Relaxed crystal structures

ZrCuSi (Pnma), relaxed in r2SCAN+rVV10:
{"group": "Pnma", "cell": {"a": 6.49, "b": 3.921, "c": 7.22}, "sites": [["Zr", "4c", 0.0076, 0.25, 0.1961], ["Cu", "4c", 0.1731, 0.25, 0.5776], ["Si", "4c", 0.281, 0.25, 0.9016]]}

Sr2YCu3O6 (P4/mmm), relaxed in r2SCAN+rVV10:
{"group": "P4/mmm", "cell": {"a": 3.915, "c": 9.894}, "sites": [["Y", "1c", 0.5, 0.5, 0], ["Sr", "2h", 0.5, 0.5, 0.3338], ["Cu", "2g", 0, 0, 0.1491], ["Cu", "1b", 0, 0, 0.5], ["O", "4i", 0, 0.5, 0.1458], ["O", "2e", 0, 0.5, 0.5]]}

Ba2YCu3O6 (P4/mmm), relaxed in r2SCAN+rVV10:
{"group": "P4/mmm", "cell": {"a": 3.832, "c": 11.814}, "sites": [["Y", "1d", 0.5, 0.5, 0.5], ["Ba", "2h", 0.5, 0.5, 0.1938], ["Cu", "1a", 0, 0, 0], ["Cu", "2g", 0, 0, 0.3641], ["O", "2g", 0, 0, 0.1517], ["O", "4i", 0, 0.5, 0.3789]]}

Sr2AcCu3O6 (C2/m), relaxed in r2SCAN+rVV10:
{"group": "C2/m", "cell": {"a": 8.845, "b": 5.629, "c": 6.592, "beta": 98.13}, "sites": [["Ac", "2a", 0, 0, 0], ["Sr", "4i", 0.3356, 0, 0.3424], ["Cu", "2c", 0, 0, 0.5], ["Cu", "4i", 0.6653, 0, 0.1679], ["O", "8j", 0.0813, 0.2488, 0.3311], ["O", "4e", 0.25, 0.25, 0]]}

Ca2AcCu3O6 (C2/m), relaxed in r2SCAN+rVV10:
{"group": "C2/m", "cell": {"a": 8.615, "b": 5.56, "c": 6.444, "beta": 100.12}, "sites": [["Ac", "2a", 0, 0, 0], ["Ca", "4i", 0.3379, 0, 0.3483], ["Cu", "2c", 0, 0, 0.5], ["Cu", "4i", 0.6692, 0, 0.1732], ["O", "8j", 0.0869, 0.2531, 0.3419], ["O", "4e", 0.25, 0.25, 0]]}

Ca2AcCu3O6 (P4/mmm), relaxed in r2SCAN+rVV10:
{"group": "P4/mmm", "cell": {"a": 3.931, "c": 9.719}, "sites": [["Ac", "1c", 0.5, 0.5, 0], ["Ca", "2h", 0.5, 0.5, 0.3453], ["Cu", "2g", 0, 0, 0.1864], ["Cu", "1b", 0, 0, 0.5], ["O", "4i", 0, 0.5, 0.1765], ["O", "2e", 0, 0.5, 0.5]]}

Ca2AcCu3O6 (C2/m), relaxed in r2SCAN+rVV10:
{"group": "C2/m", "cell": {"a": 16.684, "b": 5.558, "c": 8.554, "beta": 130.5}, "sites": [["Ca", "2a", 0, 0, 0], ["Ac", "4i", 0.3346, 0, -0.0049], ["Ca", "4i", 0.1606, 0, 0.4832], ["Ca", "2d", 0, 0.5, 0.5], ["Cu", "4i", 0.2563, 0, 0.2723], ["Cu", "4i", 0.5889, 0, 0.2668], ["Cu", "4i", 0.9243, 0, 0.2701], ["O", "8j", 0.1672, 0.2464, 0.2569], ["O", "8j", 0.5025, 0.2527, 0.2537], ["O", "8j", 0.8385, 0.2508, 0.2648]]}

NaAc2Cu3O6 (C2/m), relaxed in r2SCAN+rVV10:
{"group": "C2/m", "cell": {"a": 8.756, "b": 5.64, "c": 6.658, "beta": 97.73}, "sites": [["Na", "2a", 0, 0, 0], ["Ac", "4i", 0.3283, 0, 0.3134], ["Cu", "2c", 0, 0, 0.5], ["Cu", "4i", 0.6713, 0, 0.1689], ["O", "8j", 0.0897, 0.2542, 0.3434], ["O", "4e", 0.25, 0.25, 0]]}

ThCuSi (P63/mmc), relaxed in r2SCAN+rVV10:
{"group": "P6_3/mmc", "cell": {"a": 4.09, "c": 8.307}, "sites": [["Th", "2a", 0, 0, 0], ["Cu", "2c", "1/3", "2/3", 0.25], ["Si", "2d", "1/3", "2/3", 0.75]]}

Sr5Cu6ThO12 (C2/m), relaxed in r2SCAN+rVV10:
{"group": "C2/m", "cell": {"a": 16.756, "b": 5.596, "c": 8.724, "beta": 129.92}, "sites": [["Th", "2a", 0, 0, 0], ["Sr", "4i", 0.3312, 0, 0.0027], ["Sr", "4i", 0.1712, 0, 0.5115], ["Sr", "2d", 0, 0.5, 0.5], ["Cu", "4i", 0.2503, 0, 0.2467], ["Cu", "4i", 0.5784, 0, 0.2357], ["Cu", "4i", 0.9148, 0, 0.2472], ["O", "8j", 0.1588, 0.2411, 0.2342], ["O", "8j", 0.4971, 0.2594, 0.2325], ["O", "8j", 0.8354, 0.2498, 0.2558]]}

Sr5Cu6ThO12 (C2/m), relaxed in r2SCAN:
{"group": "C2/m", "cell": {"a": 16.802, "b": 5.613, "c": 8.769, "beta": 129.82}, "sites": [["Th", "2a", 0, 0, 0], ["Sr", "4i", 0.3311, 0, 0.0026], ["Sr", "4i", 0.1709, 0, 0.5114], ["Sr", "2d", 0, 0.5, 0.5], ["Cu", "4i", 0.2502, 0, 0.2463], ["Cu", "4i", 0.5782, 0, 0.2348], ["Cu", "4i", 0.9146, 0, 0.2467], ["O", "8j", 0.1585, 0.2409, 0.2335], ["O", "8j", 0.4969, 0.2597, 0.2315], ["O", "8j", 0.8355, 0.2499, 0.2561]]}

Sr5Cu6ThO12 (P4/mmm), relaxed in r2SCAN+rVV10:
{"group": "P4/mmm", "cell": {"a": 5.394, "c": 11.576}, "sites": [["Th", "1b", 0, 0, 0.5], ["Sr", "1d", 0.5, 0.5, 0.5], ["Sr", "2g", 0, 0, 0.1919], ["Sr", "2h", 0.5, 0.5, 0.1977], ["Cu", "2f", 0, 0.5, 0], ["Cu", "4i", 0, 0.5, 0.3476], ["O", "4i", 0, 0.5, 0.1546], ["O", "8r", 0.2427, 0.2427, 0.3631]]}

Sr5Cu6ThO12 (C2/m), relaxed in r2SCAN+rVV10:
{"group": "C2/m", "cell": {"a": 10.368, "b": 7.893, "c": 8.595, "beta": 116.74}, "sites": [["Th", "2a", 0, 0, 0], ["Sr", "2b", 0, 0.5, 0], ["Sr", "4i", 0.3381, 0, 0.34], ["Sr", "4i", 0.8314, 0, 0.337], ["Cu", "4e", 0.25, 0.25, 0], ["Cu", "8j", 0.0765, 0.2508, 0.328], ["O", "8j", 0.1545, 0.2406, 0.1544], ["O", "4h", 0, 0.2466, 0.5], ["O", "4i", 0.235, 0, -0.0095], ["O", "4i", 0.0732, 0, 0.3139], ["O", "4i", 0.5828, 0, 0.3319]]}
